Relaxed crystal structures

Sc2Os5B4 (Pbam), relaxed in r2SCAN:
{"group": "Pbam", "cell": {"a": 8.511, "b": 10.107, "c": 3.012}, "sites": [["Sc", "4g", 0.1559, 0.1806, 0], ["Os", "2b", 0, 0, 0.5], ["Os", "4h", 0.0959, 0.7382, 0.5], ["Os", "4h", 0.1587, 0.4521, 0.5], ["B", "4g", 0.0382, 0.5899, 0], ["B", "4g", 0.1484, 0.8984, 0]]}

ScCoB4 (Pbam), relaxed in r2SCAN:
{"group": "Pbam", "cell": {"a": 5.757, "b": 11.142, "c": 3.204}, "sites": [["Sc", "4g", 0.13, 0.1497, 0], ["Co", "4g", 0.1363, 0.41, 0], ["B", "4h", 0.0215, 0.6936, 0.5], ["B", "4h", 0.1133, 0.5477, 0.5], ["B", "4h", 0.1353, 0.9684, 0.5], ["B", "4h", 0.2115, 0.814, 0.5]]}

ScIr3B2 (P6/mmm), relaxed in r2SCAN:
{"group": "P6/mmm", "cell": {"a": 5.54, "c": 2.901}, "sites": [["Sc", "1a", 0, 0, 0], ["Ir", "3g", 0.5, 0, 0.5], ["B", "2c", "1/3", "2/3", 0]]}

Sc2Ru5B4 (Pbam), relaxed in r2SCAN:
{"group": "Pbam", "cell": {"a": 8.483, "b": 10.012, "c": 2.988}, "sites": [["Sc", "4g", 0.1572, 0.1808, 0], ["Ru", "2b", 0, 0, 0.5], ["Ru", "4h", 0.096, 0.7378, 0.5], ["Ru", "4h", 0.1605, 0.452, 0.5], ["B", "4g", 0.0356, 0.5887, 0], ["B", "4g", 0.1477, 0.8984, 0]]}

ScOsB2 (Pnma), relaxed in r2SCAN:
{"group": "Pnma", "cell": {"a": 5.641, "b": 5.181, "c": 6.164}, "sites": [["Sc", "4c", 0.0106, 0.25, 0.1712], ["Os", "4c", 0.1775, 0.25, 0.6796], ["B", "8d", 0.1453, 0.5807, 0.4667]]}

ScOs3B2 (P6/mmm), relaxed in r2SCAN:
{"group": "P6/mmm", "cell": {"a": 5.459, "c": 2.98}, "sites": [["Sc", "1a", 0, 0, 0], ["Os", "3g", 0.5, 0, 0.5], ["B", "2c", "1/3", "2/3", 0]]}

ScRuB4 (Cmmm), relaxed in r2SCAN:
{"group": "Cmmm", "cell": {"a": 7.198, "b": 9.144, "c": 3.433}, "sites": [["Sc", "4i", 0, 0.2001, 0], ["Ru", "4g", 0.3137, 0, 0], ["B", "4h", 0.1203, 0, 0.5], ["B", "4j", 0, 0.4062, 0.5], ["B", "8q", 0.2223, 0.3399, 0.5]]}

ScFeB4 (Pbam), relaxed in r2SCAN:
{"group": "Pbam", "cell": {"a": 5.748, "b": 11.096, "c": 3.22}, "sites": [["Sc", "4g", 0.1286, 0.1499, 0], ["Fe", "4g", 0.1345, 0.4108, 0], ["B", "4h", 0.0226, 0.6932, 0.5], ["B", "4h", 0.1136, 0.5477, 0.5], ["B", "4h", 0.1356, 0.969, 0.5], ["B", "4h", 0.2118, 0.8148, 0.5]]}

Sc2RhB6 (Pbam), relaxed in r2SCAN:
{"group": "Pbam", "cell": {"a": 8.9, "b": 11.182, "c": 3.452}, "sites": [["Sc", "4g", 0.0558, 0.1261, 0], ["Sc", "4g", 0.1814, 0.4144, 0], ["Rh", "4g", 0.1406, 0.6803, 0], ["B", "4h", 0.0201, 0.287, 0.5], ["B", "4h", 0.0541, 0.5637, 0.5], ["B", "4h", 0.1034, 0.972, 0.5], ["B", "4h", 0.1314, 0.8187, 0.5], ["B", "4h", 0.204, 0.2377, 0.5], ["B", "4h", 0.2478, 0.0782, 0.5]]}

ScNiB4 (Pbam), relaxed in r2SCAN:
{"group": "Pbam", "cell": {"a": 5.776, "b": 11.199, "c": 3.236}, "sites": [["Sc", "4g", 0.1269, 0.1504, 0], ["Ni", "4g", 0.1346, 0.4116, 0], ["B", "4h", 0.0211, 0.6937, 0.5], ["B", "4h", 0.1159, 0.5488, 0.5], ["B", "4h", 0.1343, 0.9675, 0.5], ["B", "4h", 0.2111, 0.8135, 0.5]]}

ScTiB4 (P6/mmm), relaxed in r2SCAN:
{"group": "P6/mmm", "cell": {"a": 3.072, "c": 6.784}, "sites": [["Sc", "1a", 0, 0, 0], ["Ti", "1b", 0, 0, 0.5], ["B", "4h", "1/3", "2/3", 0.264]]}

ScNiB2 (Pnma), relaxed in r2SCAN:
{"group": "Pnma", "cell": {"a": 5.564, "b": 3.362, "c": 8.807}, "sites": [["Sc", "4c", 0.1307, 0.25, 0.1336], ["Ni", "4c", 0.1226, 0.25, 0.4367], ["B", "4c", 0.0306, 0.25, 0.672], ["B", "4c", 0.2183, 0.25, 0.8346]]}
